Relaxed crystal structures

AsCl5 (Pmmn), relaxed in r2SCAN+rVV10:
{"group": "Pmmn", "origin": 2, "cell": {"a": 7.006, "b": 7.591, "c": 6.176}, "sites": [["As", "2a", 0.25, 0.25, 0.167], ["Cl", "2a", 0.25, 0.25, 0.8197], ["Cl", "4e", 0.25, 0.5452, 0.1658], ["Cl", "4f", 0.5122, 0.25, 0.3486]]}

As2O2Cl6 (C2/m), relaxed in r2SCAN+rVV10:
{"group": "C2/m", "cell": {"a": 10.89, "b": 6.949, "c": 6.587, "beta": 99.03}, "sites": [["As", "4i", 0.1049, 0, 0.1481], ["O", "4i", 0.0723, 0, 0.8825], ["Cl", "4i", 0.3068, 0, 0.1464], ["Cl", "8j", 0.1081, 0.2563, 0.3273]]}

AsCl5 (P-43m), relaxed in r2SCAN+rVV10:
{"group": "P-43m", "cell": {"a": 5.728}, "sites": [["As", "1a", 0, 0, 0], ["Cl", "4e", 0.2149, 0.2149, 0.2149], ["Cl", "1b", 0.5, 0.5, 0.5]]}

AsCl7 (R3m), relaxed in r2SCAN+rVV10:
{"group": "R3m", "cell": {"a": 8.421, "c": 18.072}, "sites": [["As", "3a", 0, 0, 0], ["Cl", "3a", 0, 0, 0.1172], ["Cl", "9b", 0.1387, 0.8613, 0.9649], ["Cl", "3a", 0, 0, 0.2781], ["Cl", "3a", 0, 0, 0.4297], ["Cl", "3a", 0, 0, 0.5436]]}

AsCl7 (R3m), relaxed in PBE+D3:
{"group": "R3m", "cell": {"a": 8.458, "c": 17.678}, "sites": [["As", "3a", 0, 0, 0], ["Cl", "3a", 0, 0, 0.1215], ["Cl", "9b", 0.1409, 0.8591, 0.9652], ["Cl", "3a", 0, 0, 0.2854], ["Cl", "3a", 0, 0, 0.4404], ["Cl", "3a", 0, 0, 0.5574]]}

AsCl7 (P21/m), relaxed in r2SCAN+rVV10:
{"group": "P2_1/m", "cell": {"a": 8.486, "b": 8.475, "c": 7.81, "beta": 114.17}, "sites": [["As", "2e", 0.7363, 0.25, -0.0304], ["Cl", "2e", 0.0003, 0.25, 0.1566], ["Cl", "2e", 0.5947, 0.25, 0.1379], ["Cl", "4f", 0.6826, 0.4575, 0.8053], ["Cl", "2e", 0.3934, 0.25, 0.3922], ["Cl", "2e", 0.2526, 0.25, 0.633], ["Cl", "2e", 0.1325, 0.25, 0.8194]]}

(AsCl3)(BrCl)(Cl2) (P-1), relaxed in r2SCAN+rVV10:
{"group": "P-1", "cell": {"a": 6.639, "b": 8.369, "c": 10.357, "alpha": 118.17, "beta": 111.72, "gamma": 83.81}, "sites": [["As", "2i", 0.0382, 0.3938, 0.2793], ["Cl", "2i", 0.103, 0.8924, 0.8361], ["Cl", "2i", 0.3299, 0.3054, 0.7958], ["Cl", "2i", 0.204, 0.8372, 0.5171], ["Cl", "2i", 0.2596, 0.3479, 0.1569], ["Cl", "2i", 0.2662, 0.3913, 0.4937], ["Cl", "2i", 0.2465, 0.8613, 0.3449], ["Br", "2i", 0.4191, 0.8076, 0.0722]]}

(AsCl3)(BrCl)(Cl2) (P-1), relaxed in PBE+D3:
{"group": "P-1", "cell": {"a": 7.198, "b": 7.568, "c": 11.222, "alpha": 98.16, "beta": 123.66, "gamma": 91.84}, "sites": [["As", "2i", 0.0849, 0.451, 0.254], ["Cl", "2i", 0.0476, 0.9315, 0.6697], ["Cl", "2i", 0.2651, 0.5085, 0.835], ["Br", "2i", 0.3189, 1.0645, 0.4864], ["Cl", "2i", 0.2557, 0.1825, 0.1589], ["Cl", "2i", 0.239, 0.566, 0.4844], ["Cl", "2i", 0.1863, 0.6723, 0.1854], ["Cl", "2i", 0.4105, 1.019, 0.085]]}

(HCl)(AsCl4)(Cl2)Cl (P-1), relaxed in r2SCAN+rVV10:
{"group": "P-1", "cell": {"a": 8.291, "b": 8.693, "c": 8.058, "alpha": 90.46, "beta": 114.32, "gamma": 92.62}, "sites": [["As", "2i", 0.7297, 0.2497, 0.9639], ["Cl", "2i", 0.9983, 0.2716, 0.1478], ["Cl", "2i", 0.5688, 0.2038, 0.1037], ["Cl", "2i", 0.658, 0.4593, 0.8294], ["Cl", "2i", 0.6961, 0.0629, 0.7828], ["Cl", "2i", 0.3947, 0.2571, 0.3825], ["Cl", "2i", 0.248, 0.1783, 0.615], ["Cl", "2i", 0.1299, 0.1162, 0.787], ["Cl", "2i", 0.8306, 0.3941, 0.5088], ["H", "2i", 0.6668, 0.3465, 0.4707]]}

AsHBrCl7 (P-1), relaxed in r2SCAN+rVV10:
{"group": "P-1", "cell": {"a": 8.96, "b": 8.586, "c": 8.468, "alpha": 105.99, "beta": 114.64, "gamma": 94.6}, "sites": [["As", "2i", 0.7185, 0.2499, 0.9504], ["Cl", "2i", 0.9763, 0.2547, 0.1312], ["Cl", "2i", 0.6049, 0.2561, 0.1314], ["Cl", "2i", 0.7336, 0.5031, 0.953], ["Cl", "2i", 0.6301, -0.0458, 0.7203], ["Br", "2i", 0.4172, 0.3248, 0.4409], ["Cl", "2i", 0.2734, 0.1904, 0.6643], ["Cl", "2i", 0.1679, 0.0705, 0.7786], ["Cl", "2i", 0.8622, 0.2696, 0.6269], ["H", "2i", 0.7371, 0.3371, 0.5623]]}

AsBrCl7 (P-1), relaxed in r2SCAN+rVV10:
{"group": "P-1", "cell": {"a": 7.884, "b": 8.959, "c": 8.125, "alpha": 87.76, "beta": 114.85, "gamma": 94.14}, "sites": [["As", "2i", 0.7298, 0.2428, 0.94], ["Cl", "2i", 1.0156, 0.2667, 0.1211], ["Cl", "2i", 0.5698, 0.2061, 0.0912], ["Cl", "2i", 0.6509, 0.4459, 0.7944], ["Cl", "2i", 0.7001, 0.054, 0.781], ["Cl", "2i", 0.4354, 0.2679, 0.3772], ["Cl", "2i", 0.255, 0.1708, 0.5829], ["Cl", "2i", 0.1094, 0.0983, 0.734], ["Br", "2i", 0.8571, 0.435, 0.4697]]}
